Relaxed structures from a DFT study of one Li atom on free-standing monolayer 1H-MoS2 with a vacancy of one Mo and three of its S neighbours (cut from the upper face)

They can include metastable forms and reference structures, such as a clean host or a free molecule. Learned potentials proposed many of the starting structures, and made any amorphous part.

A slab (LiMo26S51, net moment 1 μB), relaxed in r2SCAN+rVV10:
78
Lattice="14.2758 8.2421 0 -14.2758 8.2421 0 0 0 17" pbc="T T F"
S 9.455 7.318 6.846
S -3.162 1.838 6.855
S -1.593 4.604 6.896
S -6.367 12.802 6.934
S -3.166 12.775 6.892
S 0.068 12.86 6.942
S -7.945 4.603 7.017
S -4.765 4.576 6.987
S 1.633 4.552 6.956
S 4.758 4.583 6.978
S -9.566 7.336 7.009
S -6.351 7.317 6.993
S -3.176 7.336 6.968
S 0.014 7.333 6.962
S 3.183 7.338 6.976
S 6.331 7.34 6.956
S -11.087 10.04 6.966
S -7.931 10.067 6.978
S -4.757 10.058 6.966
S -1.57 10.077 6.962
S 1.599 10.087 6.974
S 4.774 10.095 6.987
S 7.943 10.107 6.974
S 3.176 12.866 6.988
S -1.482 15.564 7.026
S 0.07 1.486 7.504
Mo 11.076 8.178 8.308
Mo -1.554 2.78 8.374
Mo -4.751 13.737 8.445
Mo -1.645 13.741 8.401
Mo -4.702 2.724 8.508
Mo 1.653 2.776 8.519
Mo 4.772 2.757 8.54
Mo -3.16 5.497 8.517
Mo 0.013 5.473 8.494
Mo 3.183 5.51 8.54
Mo 6.354 5.505 8.51
Mo -7.932 8.246 8.544
Mo -4.755 8.242 8.537
Mo -1.58 8.245 8.517
Mo 7.943 8.245 8.492
Mo 1.596 8.251 8.527
Mo 4.768 8.254 8.533
Mo -6.336 10.99 8.517
Mo -3.168 10.992 8.511
Mo 0.001 11.009 8.513
Mo 3.18 11.005 8.535
Mo -9.547 5.522 8.569
Mo -6.337 5.494 8.558
Mo -11.105 8.304 8.575
Mo 6.36 11 8.552
Mo 1.593 13.729 8.559
S 1.231 15.759 9.554
S -1.553 4.515 10.026
S 7.962 4.6 10.043
S 9.599 7.315 9.984
S 11.329 9.908 9.988
S -3.176 12.886 10.026
S -0.094 12.907 10.045
S 3.151 1.874 10.124
S -4.715 4.547 10.081
S -7.934 4.589 10.114
S 1.569 4.58 10.085
S 4.783 4.598 10.086
S -6.338 7.332 10.105
S -3.157 7.32 10.082
S 0.004 7.308 10.06
S 3.18 7.342 10.092
S 6.377 7.335 10.07
S -9.555 7.386 10.114
S -7.911 10.088 10.087
S -4.745 10.088 10.08
S -1.577 10.086 10.07
S 1.577 10.09 10.078
S 4.767 10.081 10.098
S 7.986 10.06 10.07
S 3.119 12.831 10.114
Li 13.341 8.339 10.154
